Relaxed structures: P-3m1 MgCl2(0001) on Fm-3m Rb2Se(111)

7 cells of MgCl2(0001) on 3 of Rb2Se(111), with [5-4-10] along [1-21]; the film is strained by +2.4% and +2.4% in the plane and −1.4% along its normal. The learned potential PET-MAD placed the film on the substrate, for up to three pairs of terminations. DFT then relaxed up to 6 Å on each side of the interface, with the rest of the substrate held and the rest of the film rigid, and the same atoms of each slab alone.

The interface (56 Cl, 28 Mg, 24 Rb and 12 Se atoms), relaxed in r2SCAN+rVV10:
120
Lattice="0 9.789 0 -8.4775 -4.8945 0 0 0 53.76" pbc="T T F"
Rb -2.828 -1.625 7.252
Rb -5.654 3.27 7.252
Rb -0.003 3.27 7.252
Se -5.654 0.01 8.424
Se -0.003 0.01 8.424
Se -2.828 4.905 8.424
Rb -5.651 -3.257 9.631
Rb -2.825 1.638 9.631
Rb 0.001 6.532 9.631
Rb -5.652 0 11.926
Rb 0 0 11.926
Rb -2.826 4.894 11.926
Se -5.652 -3.263 13.08
Se -2.826 1.631 13.08
Se 0 6.526 13.08
Rb -2.826 -1.631 14.234
Rb -5.652 3.263 14.234
Rb 0 3.263 14.234
Rb -5.652 -3.263 16.541
Rb -2.826 1.631 16.541
Rb 0 6.526 16.541
Se -2.826 -1.631 17.695
Se -5.652 3.263 17.695
Se 0 3.263 17.695
Rb -5.652 0 18.848
Rb 0 0 18.848
Rb -2.826 4.894 18.848
Rb -0.005 3.294 21.148
Rb -2.803 -1.602 21.152
Rb -5.642 3.263 21.151
Se -5.641 0.036 22.333
Se -0.006 0.013 22.325
Se -2.8 4.909 22.326
Rb -5.645 -3.248 23.265
Rb -8.466 1.659 23.488
Rb -2.809 1.66 23.496
Cl -5.557 -3.079 26.587
Cl -7.984 -0.275 26.566
Cl -4.335 0.422 26.571
Cl -0.723 1.123 26.569
Cl -6.773 3.206 26.565
Cl -3.137 3.899 26.57
Cl -1.915 7.406 26.565
Mg -5.961 -0.968 27.907
Mg -2.327 -0.279 27.916
Mg -8.382 1.815 27.93
Mg -4.746 2.515 27.916
Mg -1.122 3.211 27.915
Mg -7.185 5.304 27.908
Mg -3.526 6 27.908
Cl -7.574 -2.376 29.246
Cl -3.94 -1.684 29.245
Cl -5.158 4.612 29.248
Cl -6.362 1.115 29.257
Cl -2.731 1.814 29.266
Cl -1.521 5.31 29.258
Cl -0.31 8.809 29.257
Cl -5.548 -3.069 32.332
Cl -7.971 -0.272 32.332
Cl -4.337 0.427 32.332
Cl -0.704 1.127 32.332
Cl -6.759 3.224 32.332
Cl -3.126 3.923 32.332
Cl -1.915 7.419 32.332
Mg -5.952 -0.971 33.666
Mg -2.318 -0.272 33.666
Mg -8.374 1.826 33.666
Mg -4.741 2.525 33.666
Mg -1.107 3.224 33.666
Mg -7.163 5.322 33.666
Mg -3.53 6.021 33.666
Cl -7.566 -2.37 35
Cl -3.933 -1.671 35
Cl -6.355 1.126 35
Cl -2.722 1.825 35
Cl -5.144 4.622 35
Cl -1.511 5.321 35
Cl -0.3 8.818 35
Cl -5.548 -3.069 38.097
Cl -7.971 -0.272 38.097
Cl -4.337 0.427 38.097
Cl -0.704 1.127 38.097
Cl -6.759 3.224 38.097
Cl -3.126 3.923 38.097
Cl -1.915 7.419 38.097
Mg -5.952 -0.971 39.431
Mg -2.318 -0.272 39.431
Mg -8.374 1.826 39.431
Mg -4.741 2.525 39.431
Mg -1.107 3.224 39.431
Mg -7.163 5.322 39.431
Mg -3.53 6.021 39.431
Cl -7.566 -2.37 40.765
Cl -3.933 -1.671 40.765
Cl -6.355 1.126 40.765
Cl -2.722 1.825 40.765
Cl -5.144 4.622 40.765
Cl -1.511 5.321 40.765
Cl -0.3 8.818 40.765
Cl -5.543 -3.064 43.85
Cl -7.965 -0.267 43.85
Cl -4.332 0.432 43.85
Cl -0.698 1.131 43.85
Cl -6.754 3.229 43.85
Cl -3.12 3.928 43.85
Cl -1.909 7.424 43.85
Mg -5.945 -0.965 45.183
Mg -2.311 -0.266 45.183
Mg -8.367 1.832 45.183
Mg -4.734 2.531 45.183
Mg -1.1 3.23 45.183
Mg -7.156 5.328 45.183
Mg -3.522 6.027 45.183
Cl -7.562 -2.366 46.528
Cl -3.929 -1.667 46.528
Cl -6.351 1.13 46.528
Cl -2.718 1.829 46.528
Cl -5.14 4.626 46.528
Cl -1.507 5.325 46.528
Cl -0.296 8.822 46.528

The strained slab of P-3m1 MgCl2(0001) alone (56 Cl and 28 Mg atoms), relaxed in r2SCAN+rVV10:
84
Lattice="0 9.789 0 -8.4775 -4.8945 0 0 0 33.6" pbc="T T F"
Cl -5.537 -3.048 6.825
Cl -7.959 -0.252 6.826
Cl -4.327 0.447 6.827
Cl -0.694 1.148 6.825
Cl -6.747 3.246 6.827
Cl -3.115 3.945 6.826
Cl -1.904 7.441 6.825
Mg -5.942 -0.949 8.171
Mg -2.308 -0.25 8.171
Mg -8.363 1.849 8.17
Mg -4.73 2.547 8.171
Mg -1.097 3.247 8.17
Mg -7.153 5.345 8.17
Mg -3.519 6.044 8.171
Cl -7.555 -2.348 9.504
Cl -3.922 -1.649 9.504
Cl -6.343 1.147 9.504
Cl -2.709 1.847 9.503
Cl -5.133 4.644 9.503
Cl -1.498 5.343 9.503
Cl -0.287 8.839 9.504
Cl -5.533 -3.049 12.578
Cl -7.955 -0.253 12.578
Cl -4.322 0.447 12.578
Cl -0.688 1.146 12.578
Cl -6.744 3.244 12.578
Cl -3.11 3.943 12.578
Cl -1.899 7.439 12.578
Mg -5.936 -0.952 13.912
Mg -2.303 -0.253 13.912
Mg -8.358 1.845 13.912
Mg -4.725 2.544 13.912
Mg -1.092 3.243 13.912
Mg -7.147 5.341 13.912
Mg -3.514 6.04 13.912
Cl -7.55 -2.35 15.247
Cl -3.917 -1.651 15.247
Cl -6.339 1.146 15.247
Cl -2.706 1.845 15.247
Cl -5.128 4.642 15.247
Cl -1.495 5.341 15.247
Cl -0.284 8.837 15.247
Cl -5.533 -3.049 18.344
Cl -7.955 -0.253 18.344
Cl -4.322 0.447 18.344
Cl -0.688 1.146 18.344
Cl -6.744 3.244 18.344
Cl -3.11 3.943 18.344
Cl -1.899 7.439 18.344
Mg -5.936 -0.952 19.678
Mg -2.303 -0.253 19.678
Mg -8.358 1.845 19.678
Mg -4.725 2.544 19.678
Mg -1.092 3.243 19.678
Mg -7.147 5.341 19.678
Mg -3.514 6.04 19.678
Cl -7.55 -2.35 21.012
Cl -3.917 -1.651 21.012
Cl -6.339 1.146 21.012
Cl -2.706 1.845 21.012
Cl -5.128 4.642 21.012
Cl -1.495 5.341 21.012
Cl -0.284 8.837 21.012
Cl -5.527 -3.045 24.096
Cl -7.949 -0.248 24.096
Cl -4.316 0.451 24.096
Cl -0.682 1.151 24.096
Cl -6.738 3.248 24.096
Cl -3.105 3.947 24.096
Cl -1.894 7.444 24.096
Mg -5.929 -0.946 25.429
Mg -2.296 -0.246 25.429
Mg -8.351 1.851 25.429
Mg -4.718 2.551 25.429
Mg -1.085 3.25 25.429
Mg -7.14 5.347 25.429
Mg -3.507 6.047 25.429
Cl -7.546 -2.346 26.775
Cl -3.913 -1.647 26.775
Cl -6.335 1.15 26.775
Cl -2.702 1.849 26.775
Cl -5.124 4.646 26.775
Cl -1.491 5.345 26.775
Cl -0.28 8.841 26.775
